Relaxed surfaces of Sn2Ga8O15 (C2/c)

Miller indices refer to the conventional cell with roughly a = 9.6 Å, b = 5.1 Å, c = 21.2 Å, beta = 95.4°. A slab's termination, or an adsorbate's site, needn't be the most stable one. Unless it was free, the lattice is the bulk crystal's, which may come from another functional.

A (100) slab (48 Ga, 90 O and 12 Sn atoms), relaxed in r2SCAN with the first 62 atoms held:
150
Lattice="5.136 0 0 0 21.3898 0 0 0 28.4948" pbc="T T F"
O 2.301 2.901 11.304
O 2.835 13.596 11.304
O 4.637 4.302 11.69
O 0.499 14.997 11.69
Ga 1.345 1.228 11.807
Ga 3.791 11.923 11.807
Ga 3.913 8.98 11.914
Ga 1.223 19.675 11.914
O 2.069 5.907 12.031
O 3.067 16.602 12.031
O 4.869 7.307 12.417
O 0.267 18.002 12.417
O 2.163 8.605 12.638
O 2.973 19.3 12.638
Ga 3.848 5.677 12.835
Ga 1.288 16.371 12.835
Sn 3.892 2.556 12.921
Sn 1.244 13.25 12.921
O 4.682 10.326 13.045
O 0.454 21.021 13.045
O 2.77 0.781 13.214
O 2.366 11.476 13.214
O 0.75 2.314 13.61
O 4.386 13.009 13.61
Ga 1.29 6.911 13.713
Ga 3.846 17.606 13.713
Ga 1.309 9.97 13.802
Ga 3.827 20.665 13.802
O 3.027 4.132 14.035
O 2.109 14.827 14.035
O 0.259 5.347 14.247
O 4.877 16.042 14.247
O 3.027 6.562 14.46
O 2.109 17.257 14.46
Ga 1.309 0.725 14.693
Ga 3.827 11.42 14.693
Ga 1.29 3.784 14.782
Ga 3.846 14.479 14.782
O 0.75 8.381 14.885
O 4.386 19.076 14.885
O 2.77 9.914 15.281
O 2.366 20.609 15.281
O 4.682 0.369 15.45
O 0.454 11.064 15.45
Sn 3.892 8.139 15.574
Sn 1.244 18.834 15.574
Ga 3.848 5.018 15.66
Ga 1.288 15.713 15.66
O 2.163 2.09 15.856
O 2.973 12.785 15.856
O 4.869 3.388 16.078
O 0.267 14.082 16.078
O 2.069 4.788 16.464
O 3.067 15.483 16.464
Ga 3.913 1.714 16.581
Ga 1.223 12.409 16.581
Ga 1.345 9.467 16.688
Ga 3.791 20.162 16.688
O 4.637 6.393 16.805
O 0.499 17.088 16.805
O 2.301 7.794 17.191
O 2.835 18.489 17.191
O 4.726 5.502 7.369
O 0.41 16.196 7.369
O 2.142 6.835 7.634
O 2.994 17.53 7.634
Ga 1.225 8.378 7.746
Ga 3.911 19.073 7.746
Sn 1.312 2.079 7.838
Sn 3.824 12.774 7.838
O 4.588 8.315 7.947
O 0.548 19.01 7.947
Ga 1.123 5.302 8.263
O 2.083 9.84 8.336
Ga 4.013 15.997 8.263
O 3.053 20.534 8.336
Ga 3.814 6.568 8.556
Ga 1.322 17.263 8.556
O 0.388 0.447 8.69
O 4.748 11.142 8.69
O 3.12 1.899 8.923
O 2.016 12.594 8.923
Ga 3.801 9.594 9.145
Ga 1.335 20.288 9.145
O 0.451 3.569 9.281
O 4.685 14.264 9.281
O 2.72 4.884 9.385
O 2.416 15.579 9.385
Ga 3.905 0.344 9.749
Ga 1.231 11.039 9.749
Ga 3.786 3.352 9.884
O 0.405 6.21 9.852
Ga 1.35 14.047 9.884
O 4.731 16.905 9.852
O 3.156 7.873 10.108
O 1.98 18.568 10.108
O 0.26 9.299 10.526
O 4.876 19.994 10.526
O 3.004 10.52 10.764
O 2.132 21.215 10.764
Ga 1.254 4.477 10.874
Sn 1.332 7.618 10.923
Ga 3.882 15.172 10.874
Sn 3.804 18.313 10.923
O 4.707 1.572 11.171
O 0.429 12.267 11.171
O 4.707 9.123 17.324
O 0.429 19.818 17.324
Sn 1.332 3.077 17.572
Ga 1.254 6.218 17.621
Sn 3.804 13.772 17.572
Ga 3.882 16.913 17.621
O 3.004 0.175 17.731
O 2.132 10.87 17.731
O 0.26 1.395 17.969
O 4.876 12.09 17.969
O 3.156 2.822 18.387
O 1.98 13.517 18.387
O 0.405 4.485 18.643
Ga 3.786 7.343 18.61
O 4.731 15.18 18.643
Ga 1.35 18.038 18.61
Ga 3.905 10.351 18.746
Ga 1.231 21.046 18.746
O 2.72 5.811 19.11
O 2.416 16.506 19.11
O 0.451 7.126 19.213
O 4.685 17.821 19.213
Ga 3.801 1.101 19.35
Ga 1.335 11.796 19.35
O 3.12 8.796 19.572
O 2.016 19.491 19.572
O 0.388 10.248 19.805
O 4.748 20.943 19.805
Ga 3.814 4.127 19.939
Ga 1.322 14.822 19.939
O 2.083 0.855 20.159
Ga 1.123 5.393 20.232
O 3.053 11.55 20.159
Ga 4.013 16.088 20.232
O 4.588 2.38 20.548
O 0.548 13.075 20.548
Ga 1.225 2.317 20.749
Sn 1.312 8.616 20.657
Ga 3.911 13.011 20.749
Sn 3.824 19.311 20.657
O 2.142 3.86 20.86
O 2.994 14.555 20.86
O 4.726 5.193 21.126
O 0.41 15.888 21.126

A (101) slab (48 Ga, 90 O and 12 Sn atoms), relaxed in r2SCAN with the first 60 atoms held:
150
Lattice="5.136 0 0 0 24.3159 0 0 0 27.1254" pbc="T T F"
O 3.027 6.119 11.181
O 4.677 18.277 11.181
Sn 3.892 1.829 11.339
Sn 3.812 13.987 11.339
O 0.259 4.918 11.463
O 2.309 17.076 11.463
Sn 3.892 8.006 11.587
Sn 3.812 20.164 11.587
O 3.027 3.717 11.745
O 4.677 15.875 11.745
O 0.75 1.878 12.068
Ga 1.345 9.665 12.09
O 1.818 14.036 12.068
Ga 1.223 21.823 12.09
O 2.77 0.312 12.306
O 4.934 12.47 12.306
Ga 1.29 3.69 12.568
O 2.114 11.346 12.602
Ga 1.278 15.848 12.568
O 0.454 23.504 12.602
Ga 3.848 5.17 12.891
O 4.731 9.604 12.904
Ga 3.856 17.328 12.891
O 2.973 21.762 12.904
O 2.301 8.324 13.209
O 0.267 20.482 13.209
O 4.637 6.884 13.404
Ga 3.877 11.316 13.437
O 3.067 19.042 13.404
Ga 3.827 23.474 13.437
Ga 1.309 0.841 13.688
O 2.069 5.274 13.721
Ga 1.259 12.999 13.688
O 0.499 17.432 13.721
O 4.869 3.834 13.916
O 2.835 15.992 13.916
O 2.163 2.554 14.222
Ga 1.28 6.988 14.234
O 0.405 14.712 14.222
Ga 1.288 19.146 14.234
O 4.682 0.812 14.524
O 3.022 12.97 14.524
Ga 3.858 8.468 14.557
Ga 3.846 20.626 14.557
O 0.202 11.846 14.82
O 2.366 24.004 14.82
Ga 3.913 2.493 15.036
Ga 3.791 14.651 15.036
O 3.318 10.28 15.057
O 4.386 22.438 15.057
O 0.459 8.441 15.38
O 2.109 20.599 15.38
Sn 1.324 4.151 15.539
Sn 1.244 16.309 15.539
O 2.827 7.24 15.662
O 4.877 19.398 15.662
Sn 1.324 10.328 15.786
Sn 1.244 22.486 15.786
O 0.459 6.039 15.944
O 2.109 18.197 15.944
Sn 1.207 11.684 6.884
Sn 1.361 23.842 6.884
O 0.63 1.52 7.712
O 1.938 13.678 7.712
Ga 3.846 7.245 7.885
O 4.499 11.861 7.945
Ga 3.858 19.403 7.885
O 3.205 24.019 7.945
O 2.151 10.415 8.276
O 0.417 22.573 8.276
O 4.682 8.934 8.483
O 3.022 21.092 8.483
Ga 4.148 1.143 8.573
Ga 3.556 13.301 8.573
O 2.156 7.381 8.849
O 0.412 19.539 8.849
Ga 1.285 2.813 8.986
O 4.792 5.924 9.016
Ga 1.283 14.971 8.986
O 2.912 18.082 9.016
O 2.12 4.421 9.202
Ga 1.273 9.007 9.229
Ga 3.847 10.463 9.202
O 0.448 16.579 9.202
Ga 1.295 21.165 9.229
Ga 3.857 22.621 9.202
O 4.602 2.901 9.585
O 3.102 15.059 9.585
O 2.377 1.51 9.865
O 0.191 13.667 9.865
Ga 3.84 4.706 10.034
Ga 1.278 6.122 10.016
Ga 3.864 16.864 10.034
Ga 1.29 18.28 10.016
O 4.748 0.256 10.164
O 2.956 12.414 10.164
O 0.418 10.591 10.404
O 2.15 22.749 10.404
O 2.829 9.441 10.673
O 4.875 21.599 10.673
Ga 1.384 0.07 10.837
Ga 1.184 12.228 10.837
O 0.634 7.946 10.921
O 1.934 20.104 10.921
O 3.17 4.281 16.261
O 4.534 16.439 16.261
O 0.234 2.763 16.443
Ga 3.914 12.048 16.389
O 2.334 14.921 16.443
Ga 3.79 24.206 16.389
O 3.008 1.595 16.685
O 4.696 13.753 16.685
O 2.115 11.984 16.882
O 0.453 24.142 16.882
Ga 3.814 6.114 17.021
Ga 3.89 18.272 17.021
O 4.892 10.621 17.148
O 2.812 22.779 17.148
Ga 1.22 7.581 17.166
Ga 1.348 19.739 17.166
O 2.1 9.236 17.469
O 0.468 21.394 17.469
O 4.594 7.648 17.818
O 3.11 19.806 17.818
Ga 1.224 1.426 17.866
Ga 3.824 3.051 17.881
Ga 1.344 13.584 17.866
Ga 3.88 15.209 17.881
O 2.164 6.238 18.148
O 0.404 18.396 18.148
O 4.615 4.763 18.355
Ga 3.965 9.395 18.427
O 3.089 16.921 18.355
Ga 3.739 21.553 18.427
O 2.079 3.179 18.639
Ga 1.248 4.766 18.625
O 0.489 15.337 18.639
Ga 1.32 16.924 18.625
O 4.755 1.762 18.849
O 2.949 13.92 18.849
Ga 1.239 10.71 18.913
Ga 1.329 22.868 18.913
O 2.066 0.291 19.106
O 0.502 12.449 19.106
O 3.009 10.843 19.324
O 4.695 23.001 19.324
O 0.169 9.515 19.679
O 2.399 21.673 19.679
Sn 3.855 0.38 20.253
Sn 3.849 12.538 20.253

A (201) slab (48 Ga, 90 O and 12 Sn atoms), relaxed in r2SCAN with the first 50 atoms held:
150
Lattice="5.136 0 0 -2.568 22.3912 0 0 0 27.3992" pbc="T T F"
Ga 3.858 5.145 11.704
Ga 1.259 9.759 11.7
Ga -1.28 14.16 11.729
Ga 1.223 18.725 11.785
Sn 1.324 0.721 11.859
O 0.459 4.964 12.508
O 3.318 6.831 12.535
O 3.022 9.573 12.516
O 0.405 11.341 12.546
O 2.835 12.656 12.486
O -2.366 21.44 12.523
O 3.318 0.632 12.584
O 0.459 2.499 12.611
O 2.827 3.731 12.56
O 0.202 8.413 12.596
O 0.499 14.107 12.564
O 3.067 15.747 12.555
O 0.267 17.198 12.633
O 2.973 18.513 12.573
O 0.454 20.281 12.603
Sn 1.324 6.742 13.26
Ga 3.791 11.128 13.334
Ga 3.858 2.318 13.415
Ga 1.288 15.694 13.39
Ga -1.309 20.095 13.419
Ga 1.28 3.711 14.009
Ga -1.29 17.087 13.984
Ga 1.309 21.701 13.981
Ga 3.913 8.276 14.065
Sn 1.244 12.663 14.139
O 4.731 0.892 14.826
O 2.301 2.207 14.766
O 4.637 3.657 14.844
O 2.069 5.298 14.835
O 2.366 10.991 14.804
O -0.259 15.674 14.84
O 2.109 16.906 14.788
O -0.75 18.773 14.816
O -0.454 21.515 14.796
O -0.267 6.749 14.913
O 2.163 8.064 14.853
O -0.454 9.832 14.884
O -0.75 12.574 14.864
O 2.109 14.441 14.892
O 2.366 20.356 14.876
Sn 1.244 18.684 15.54
Ga 1.345 0.679 15.614
Ga 3.848 5.245 15.67
Ga 1.309 9.646 15.699
Ga -1.29 14.26 15.695
Sn 1.256 21.623 7.007
Ga 1.238 3.598 7.053
Ga 1.26 12.788 7.086
Ga -1.266 17.215 7.887
Ga 3.889 8.227 7.96
O 0.563 5.344 8.115
O 2.899 6.74 8.051
O 0.529 8.195 8.063
O 2.994 9.776 8.065
O 0.407 11.193 8.112
O 3.014 12.722 8.13
O 2.922 15.71 8.089
O 0.502 17.158 8.11
O -2.132 18.757 8.116
O 2.965 0.722 8.218
O 0.307 2.213 8.2
O 2.949 3.538 8.155
O 0.45 14.29 8.161
O 0.331 20.115 8.181
O -2.119 21.576 8.204
Sn 3.88 5.124 8.828
Ga -1.278 14.228 8.829
Ga 1.222 0.758 8.862
Ga 1.275 9.74 8.871
Ga 1.284 18.713 8.93
Ga 3.809 2.124 9.155
Ga 1.268 6.747 9.238
Sn -1.261 11.289 9.242
Ga 1.277 15.636 9.191
Ga -1.268 20.226 9.22
O -0.45 6.678 10.285
O 2.059 8.318 10.317
O -0.305 9.692 10.31
O 2.044 11.073 10.348
O 2.336 14.244 10.339
O -0.459 15.543 10.323
O 1.956 17.246 10.301
O 2.091 19.933 10.348
O 4.889 0.713 10.395
O 2.092 2.093 10.424
O 4.633 3.869 10.361
O 2.314 5.28 10.364
O -0.466 12.858 10.4
O -0.293 18.717 10.367
O -0.476 21.72 10.437
Ga 1.338 21.568 10.94
Ga 1.309 3.735 10.976
Ga 1.333 12.773 11.011
Ga 3.83 8.218 11.12
Sn -1.337 17.169 11.112
Sn 3.905 2.236 16.287
Ga -1.262 11.186 16.279
Ga 1.235 6.632 16.388
Ga 1.259 15.669 16.423
Ga -1.338 20.228 16.459
O 2.861 0.688 17.032
O 3.034 6.547 16.999
O 0.254 14.125 17.035
O 3.071 15.536 17.038
O 0.476 17.312 16.976
O 2.815 18.692 17.004
O 0.476 20.076 16.963
O 0.612 2.158 17.098
O 3.027 3.862 17.076
O 0.232 5.161 17.06
O 0.524 8.332 17.051
O 2.873 9.712 17.089
O 0.509 11.087 17.082
O 3.018 12.727 17.114
O -2.091 21.863 17.052
Ga 1.291 3.769 18.208
Sn 3.829 8.115 18.158
Ga 1.3 12.658 18.161
Ga -1.241 17.28 18.244
Ga 1.268 21.57 18.179
Ga 1.284 0.692 18.47
Ga 1.293 9.665 18.529
Ga 1.346 18.647 18.537
Ga 3.846 5.177 18.571
Sn -1.312 14.281 18.571
O 2.118 5.114 19.239
O -0.381 15.867 19.244
O 2.261 17.192 19.2
O -0.397 18.682 19.181
O 2.119 20.22 19.195
O -0.331 21.681 19.219
O 4.7 0.648 19.283
O 2.066 2.247 19.29
O -0.354 3.695 19.31
O -0.446 6.683 19.269
O 2.161 8.212 19.287
O -0.426 9.629 19.334
O 2.039 11.21 19.336
O -0.331 12.665 19.348
O 2.005 14.061 19.284
Ga 3.815 11.178 19.439
Ga 3.834 2.19 19.512
Ga 1.308 6.617 20.313
Ga 1.33 15.806 20.346
Sn -1.256 20.174 20.392

A (10-1) slab (48 Ga, 90 O and 12 Sn atoms), relaxed in r2SCAN with the first 54 atoms held:
150
Lattice="5.136 0 0 0 22.5388 0 0 0 27.6335" pbc="T T F"
Sn 1.324 1.295 11.433
Sn 1.244 12.565 11.433
Sn 3.892 6.811 11.67
Sn 3.812 18.08 11.67
O 3.318 0.785 11.955
O 4.637 4.708 12.046
O 4.386 12.054 11.955
O 3.067 15.977 12.046
O 2.77 8.543 12.157
O 4.934 19.812 12.157
Ga 3.827 10.156 12.262
Ga 3.877 21.425 12.262
Ga 1.28 4.159 12.677
Ga 1.288 15.428 12.677
O 0.454 9.513 12.797
O 2.114 20.782 12.797
O 2.301 5.813 12.989
O 0.267 17.083 12.989
O 0.459 2.252 13.11
O 2.109 13.521 13.11
Ga 1.345 7.542 13.242
Ga 1.223 18.811 13.242
Ga 3.858 1.62 13.638
Ga 3.846 12.889 13.638
O 4.731 6.895 13.739
O 2.973 18.164 13.739
O 2.827 3.262 13.817
O 4.877 14.532 13.817
O 2.973 10.9 13.895
O 4.731 22.169 13.895
Ga 3.858 4.905 13.995
Ga 3.846 16.175 13.995
Ga 1.223 10.252 14.392
Ga 1.345 21.522 14.392
O 0.459 4.273 14.524
O 2.109 15.543 14.524
O 2.301 0.712 14.645
O 0.267 11.981 14.645
O 2.114 8.281 14.836
O 0.454 19.551 14.836
Ga 1.28 2.366 14.957
Ga 1.288 13.636 14.957
Ga 3.877 7.639 15.371
Ga 3.827 18.908 15.371
O 4.934 9.251 15.476
O 2.77 20.521 15.476
O 4.637 1.817 15.588
O 3.067 13.086 15.588
O 3.318 5.74 15.679
O 4.386 17.01 15.679
Sn 3.812 10.983 15.963
Sn 3.892 22.253 15.963
Sn 1.324 5.23 16.201
Sn 1.244 16.499 16.201
Sn 1.3 8.281 6.915
Sn 1.268 19.551 6.915
O 0.99 2.039 7.362
O 1.578 13.309 7.362
O 2.229 6.368 7.617
O 0.339 17.638 7.617
O 0.298 10.069 7.654
O 2.27 21.339 7.654
Ga 1.302 0.365 8.01
Ga 1.266 11.634 8.01
Ga 3.793 5.685 8.336
O 4.856 7.473 8.251
Ga 3.911 16.955 8.336
O 2.848 18.743 8.251
O 2.999 10.998 8.441
O 4.705 22.268 8.441
Ga 1.333 3.324 8.557
Ga 1.235 14.593 8.557
O 3.11 3.853 8.662
Ga 3.956 9.294 8.707
O 4.594 15.122 8.662
Ga 3.748 20.563 8.707
O 0.319 4.901 9.052
O 2.249 16.171 9.052
O 2.194 8.511 9.212
O 0.374 19.781 9.212
Ga 1.343 6.586 9.321
Ga 1.225 17.856 9.321
O 2.191 1.056 9.563
O 0.377 12.326 9.563
Ga 3.961 0.622 9.888
Ga 3.743 11.892 9.888
O 3.024 5.914 10.135
O 4.68 17.183 10.135
O 4.91 2.234 10.232
O 2.794 13.503 10.232
O 4.644 9.8 10.398
O 3.06 21.07 10.398
Ga 3.779 3.778 10.465
Ga 3.925 15.047 10.465
Ga 1.295 9.218 10.795
Ga 1.273 20.488 10.795
O 0.659 7.306 11.073
O 2.288 10.866 11.107
O 1.909 18.576 11.073
O 0.28 22.135 11.107
O 2.085 3.298 11.199
O 0.483 14.567 11.199
O 2.085 3.227 16.434
O 0.483 14.496 16.434
O 0.28 6.929 16.526
O 2.288 18.198 16.526
O 1.909 10.488 16.561
O 0.659 21.758 16.561
Ga 1.273 8.576 16.838
Ga 1.295 19.846 16.838
Ga 3.779 2.747 17.168
O 3.06 7.994 17.236
Ga 3.925 14.017 17.168
O 4.644 19.264 17.236
O 4.91 4.291 17.401
O 2.794 15.56 17.401
O 3.024 0.611 17.499
O 4.68 11.88 17.499
Ga 3.961 5.903 17.745
Ga 3.743 17.172 17.745
O 2.191 5.468 18.071
O 0.377 16.738 18.071
Ga 1.225 11.208 18.312
Ga 1.343 22.477 18.312
O 0.374 9.283 18.422
O 2.194 20.552 18.422
O 0.319 1.624 18.582
O 2.249 12.893 18.582
Ga 3.748 8.501 18.927
Ga 3.956 19.77 18.927
O 3.11 2.672 18.972
O 4.594 13.942 18.972
Ga 1.333 3.201 19.076
Ga 1.235 14.47 19.076
O 4.705 6.796 19.192
O 2.999 18.065 19.192
Ga 3.793 0.84 19.298
Ga 3.911 12.109 19.298
O 2.848 10.321 19.383
O 4.856 21.59 19.383
Ga 1.302 6.16 19.623
Ga 1.266 17.43 19.623
O 2.229 0.157 20.016
O 2.27 7.725 19.979
O 0.339 11.426 20.016
O 0.298 18.994 19.979
O 0.99 4.486 20.271
O 1.578 15.755 20.271
Sn 1.268 9.513 20.718
Sn 1.3 20.782 20.718
